Relaxed point defects in Zn2SiO4 (Pbca)

Each is one defect in a periodic cell, named by the atoms that it adds and removes. Nearby atoms may have rearranged, and its site needn't be the most stable one. Unless it was free, the lattice is the bulk crystal's, which may come from another functional.

As in place of one Si atom (AsO64Si15Zn32, charge +1), loosely relaxed in r2SCAN:
112
Lattice="-6.1081 0 -9.6776 -6.1081 0 9.6776 -6.1081 10.9046 0" pbc="T T T"
Si -11.376 9.546 -8.515
Zn -9.505 7.189 -7.867
O -11.184 8.186 -7.602
O -9.753 5.305 -7.459
O -11.619 10.759 -7.442
O -7.132 2.738 -6.9
Zn -8.822 1.738 -6.623
Si -6.955 4.102 -6.001
Zn -10.118 4.748 -5.638
Zn -11.277 10.206 -5.609
O -8.256 4.382 -5.066
O -5.656 4.032 -5.002
O -9.619 9.422 -5.016
O -13.135 9.822 -5.048
O -8.697 1.494 -4.653
O -12.682 6.955 -4.668
O -5.197 1.093 -4.621
O -10.093 6.535 -4.64
Zn -7.048 0.693 -4.058
Zn -8.284 6.12 -4.054
Si -10.004 1.378 -3.684
Si -3.882 1.36 -3.694
Si -11.383 6.828 -3.691
Zn -5.788 3.632 -3.074
Zn -11.876 3.721 -3.044
Zn -9.497 9.172 -3.049
O -10.2 2.729 -2.762
O -4.076 2.723 -2.781
O -11.172 8.17 -2.76
O -9.762 0.17 -2.604
O -3.636 0.151 -2.619
O -11.644 5.611 -2.625
O -5.519 5.563 -2.559
O -6.711 0.139 -2.224
O -8.551 5.582 -2.223
O -7.15 2.704 -2.075
O -8.106 8.141 -2.111
O -14.222 8.171 -2.078
Zn -8.83 3.702 -1.785
Zn -12.529 9.17 -1.78
Zn -6.502 9.216 -1.757
Si -14.438 6.824 -1.153
Si -8.32 6.805 -1.159
Si -6.951 1.351 -1.149
Zn -10.108 0.707 -0.765
Zn -3.988 0.702 -0.787
Zn -11.28 6.15 -0.79
Zn -5.173 6.167 -0.676
O -8.251 1.077 -0.208
O -2.14 1.094 -0.214
O -11.755 1.502 -0.164
O -5.642 1.484 -0.185
O -13.136 6.518 -0.228
O -7.028 6.525 -0.209
O -9.625 6.94 -0.195
O -15.731 6.964 -0.17
O -8.704 3.954 0.177
O -2.599 3.966 0.171
O -11.301 4.371 0.205
O -5.199 4.366 0.222
O -12.674 9.41 0.183
O -6.58 9.421 0.197
O -16.19 9.828 0.215
O -10.067 9.83 0.206
Zn -13.153 4.732 0.755
Zn -7.057 4.726 0.789
Zn -14.33 10.199 0.772
Zn -8.224 10.235 0.797
Si -10.004 4.095 1.148
Si -11.365 9.548 1.148
Si -3.892 4.084 1.156
Zn -11.869 1.735 1.809
Zn -5.759 1.728 1.786
Zn -9.482 7.193 1.774
O -4.085 2.738 2.085
O -10.197 2.765 2.114
O -11.162 8.193 2.068
O -9.756 5.316 2.213
O -11.616 10.757 2.221
O -12.809 5.299 2.592
O -6.703 5.301 2.613
O -14.663 10.74 2.609
O -8.584 10.757 2.631
O -7.137 2.734 2.743
O -14.236 8.174 2.776
O -8.129 8.188 2.763
Zn -12.564 7.177 2.912
Zn -8.808 1.713 3.021
Zn -6.449 7.186 3.036
Si -6.938 4.077 3.672
Si -14.42 9.537 3.691
Si -8.327 9.535 3.69
Zn -10.069 4.628 3.996
Zn -11.268 10.229 4.053
O -8.244 4.356 4.618
O -13.118 9.816 4.631
O -5.65 3.962 4.661
O -9.631 9.398 4.673
O -8.696 1.483 5
O -10.036 6.516 4.993
O -12.725 6.956 4.981
O -5.193 1.088 5.054
Zn -7.045 0.701 5.613
Zn -8.147 6.078 5.641
As -11.369 6.812 5.99
Zn -9.404 9.237 6.633
O -11.15 8.212 6.953
O -8.631 5.619 7.448
O -6.694 0.172 7.454
O -7.141 2.736 7.607
Zn -8.829 3.717 7.889
Si -6.945 1.384 8.531

As in place of one Si atom (AsO64Si15Zn32, charge -1), loosely relaxed in r2SCAN:
112
Lattice="-6.1081 0 -9.6776 -6.1081 0 9.6776 -6.1081 10.9046 0" pbc="T T T"
Si -11.395 9.571 -8.441
Zn -9.527 7.177 -7.876
O -11.198 8.188 -7.564
O -9.778 5.296 -7.465
O -11.61 10.772 -7.353
O -7.174 2.652 -6.932
Zn -8.883 1.741 -6.614
Si -6.974 4.032 -6.045
Zn -10.128 4.731 -5.656
Zn -11.276 10.173 -5.547
O -5.677 3.869 -5.073
O -8.288 4.29 -5.117
O -9.599 9.396 -5.019
O -13.128 9.814 -5.004
O -10.093 6.514 -4.657
O -12.693 6.911 -4.672
O -5.199 1.067 -4.614
O -8.723 1.482 -4.644
Zn -7.058 0.722 -4.062
Zn -8.259 6.053 -4.077
Si -10.014 1.369 -3.658
Si -3.91 1.377 -3.676
Si -11.382 6.812 -3.708
Zn -11.9 3.73 -3.055
Zn -5.758 3.852 -3.071
Zn -9.482 9.182 -3.045
O -10.206 2.747 -2.771
O -4.111 2.746 -2.782
O -5.514 5.75 -2.757
O -11.173 8.177 -2.8
O -9.76 0.189 -2.562
O -3.666 0.162 -2.603
O -11.593 5.601 -2.631
O -6.695 0.177 -2.229
O -8.577 5.627 -2.222
O -7.117 2.751 -2.104
O -8.122 8.206 -2.07
O -14.18 8.169 -2.047
Zn -8.816 3.73 -1.809
Zn -12.536 9.198 -1.82
Zn -6.489 9.266 -1.638
Si -6.948 1.398 -1.169
Si -8.298 6.848 -1.157
Si -14.346 6.801 -1.148
Zn -5.121 6.504 -0.947
Zn -4.005 0.712 -0.773
Zn -11.189 6.139 -0.811
Zn -10.122 0.712 -0.735
O -8.246 1.099 -0.229
O -2.173 1.117 -0.18
O -11.787 1.494 -0.152
O -5.653 1.505 -0.181
O -13.023 6.49 -0.243
O -6.993 6.567 -0.236
O -9.587 6.96 -0.16
O -15.586 6.848 -0.109
O -11.215 4.318 0.121
O -5.137 4.435 0.11
O -2.569 3.941 0.154
O -8.618 3.951 0.156
O -12.673 9.44 0.171
O -10.079 9.848 0.229
O -6.634 9.493 0.332
O -16.196 9.893 0.326
Zn -13.086 4.654 0.654
Zn -6.948 4.794 0.69
Zn -14.322 10.223 0.789
Zn -8.273 10.276 0.881
Si -9.94 4.055 1.1
Si -3.891 4.117 1.097
Si -11.379 9.538 1.157
Zn -11.867 1.718 1.825
Zn -5.754 1.709 1.788
Zn -9.5 7.154 1.84
O -10.16 2.705 2.033
O -4.1 2.753 2.031
O -11.193 8.162 2.043
O -9.747 5.262 2.174
O -11.611 10.731 2.257
O -12.82 5.179 2.492
O -6.707 5.275 2.582
O -14.627 10.767 2.636
O -7.125 2.695 2.746
O -14.244 8.216 2.691
O -8.651 10.732 2.719
Zn -12.626 7.088 2.817
O -8.16 8.176 2.833
Zn -6.472 7.159 3.035
Zn -8.812 1.725 3.059
Si -6.947 4.056 3.651
Si -14.409 9.525 3.676
Si -8.346 9.514 3.781
Zn -10.124 4.614 3.986
Zn -11.252 10.165 4.098
O -5.657 3.944 4.645
O -8.251 4.299 4.586
O -13.118 9.784 4.636
O -12.816 6.677 4.72
O -10.031 6.398 4.793
O -9.617 9.397 4.801
O -8.707 1.474 5.032
O -5.205 1.056 5.083
Zn -7.057 0.665 5.623
Zn -8.261 6.108 5.558
As -11.395 7.109 5.733
Zn -9.621 9.155 6.854
O -8.517 5.618 7.422
O -6.774 0.194 7.478
O -7.156 2.766 7.638
O -11.04 8.281 7.798
Zn -8.87 3.759 7.868
Si -6.986 1.407 8.552

As in place of one Si atom (AsO64Si15Zn32, atomic moments summing to 0.8 μB), relaxed in r2SCAN:
112
Lattice="-6.1081 0 -9.6776 -6.1081 0 9.6776 -6.1081 10.9046 0" pbc="T T T"
Si -11.386 9.558 -8.478
Zn -9.515 7.183 -7.879
O -11.191 8.189 -7.579
O -9.764 5.301 -7.469
O -11.609 10.769 -7.402
O -7.169 2.7 -6.937
Zn -8.864 1.736 -6.63
Si -6.972 4.063 -6.031
Zn -10.126 4.74 -5.654
Zn -11.275 10.189 -5.58
O -5.672 3.927 -5.054
O -8.276 4.334 -5.094
O -9.606 9.406 -5.025
O -13.133 9.819 -5.027
O -8.713 1.489 -4.658
O -10.1 6.517 -4.651
O -12.688 6.931 -4.671
O -5.198 1.077 -4.621
Zn -7.056 0.711 -4.068
Zn -8.281 6.082 -4.065
Si -10.008 1.379 -3.674
Si -3.896 1.368 -3.69
Si -11.385 6.818 -3.699
Zn -11.889 3.727 -3.052
Zn -5.777 3.75 -3.081
Zn -9.487 9.178 -3.057
O -10.202 2.744 -2.771
O -4.096 2.736 -2.791
O -11.17 8.174 -2.785
O -5.514 5.659 -2.7
O -9.754 0.192 -2.579
O -3.649 0.157 -2.615
O -11.625 5.607 -2.625
O -6.703 0.162 -2.235
O -8.577 5.61 -2.221
O -7.137 2.73 -2.098
O -14.194 8.182 -2.057
O -8.121 8.183 -2.085
Zn -8.824 3.721 -1.799
Zn -12.523 9.193 -1.807
Zn -6.499 9.241 -1.685
Si -6.95 1.377 -1.167
Si -14.393 6.821 -1.151
Si -8.314 6.833 -1.159
Zn -5.144 6.292 -0.852
Zn -3.994 0.705 -0.784
Zn -11.237 6.149 -0.798
Zn -10.113 0.719 -0.744
O -8.245 1.084 -0.221
O -2.155 1.1 -0.194
O -11.771 1.5 -0.159
O -5.645 1.501 -0.196
O -13.084 6.508 -0.232
O -7.004 6.555 -0.237
O -9.606 6.951 -0.171
O -15.67 6.926 -0.149
O -8.661 3.952 0.164
O -2.59 3.961 0.151
O -11.263 4.349 0.169
O -5.169 4.43 0.15
O -12.67 9.425 0.171
O -10.074 9.839 0.216
O -6.61 9.455 0.268
O -16.202 9.847 0.252
Zn -13.129 4.697 0.712
Zn -7.007 4.777 0.735
Zn -14.329 10.2 0.773
Zn -8.254 10.248 0.848
Si -9.972 4.074 1.123
Si -3.897 4.107 1.115
Si -11.372 9.541 1.151
Zn -11.87 1.731 1.816
Zn -5.763 1.714 1.771
Zn -9.496 7.166 1.818
O -4.101 2.748 2.039
O -10.179 2.732 2.07
O -11.179 8.179 2.059
O -9.745 5.281 2.197
O -11.614 10.744 2.235
O -12.82 5.249 2.549
O -6.704 5.284 2.596
O -14.651 10.752 2.612
O -7.129 2.71 2.736
O -14.239 8.201 2.716
O -8.63 10.737 2.682
O -8.146 8.178 2.801
Zn -12.592 7.141 2.892
Zn -8.807 1.716 3.034
Zn -6.459 7.169 3.037
Si -6.94 4.059 3.657
Si -14.414 9.531 3.675
Si -8.341 9.517 3.742
Zn -10.098 4.607 3.995
Zn -11.258 10.197 4.071
O -5.65 3.946 4.648
O -8.243 4.311 4.601
O -13.117 9.803 4.626
O -9.629 9.387 4.747
O -10.016 6.418 4.88
O -12.803 6.839 4.857
O -8.701 1.473 5.01
O -5.198 1.068 5.069
Zn -7.052 0.68 5.618
Zn -8.204 6.085 5.591
As -11.359 7.011 5.873
Zn -9.508 9.21 6.756
O -8.573 5.627 7.435
O -11.089 8.191 7.416
O -6.73 0.184 7.468
O -7.151 2.75 7.621
Zn -8.851 3.744 7.864
Si -6.967 1.396 8.542
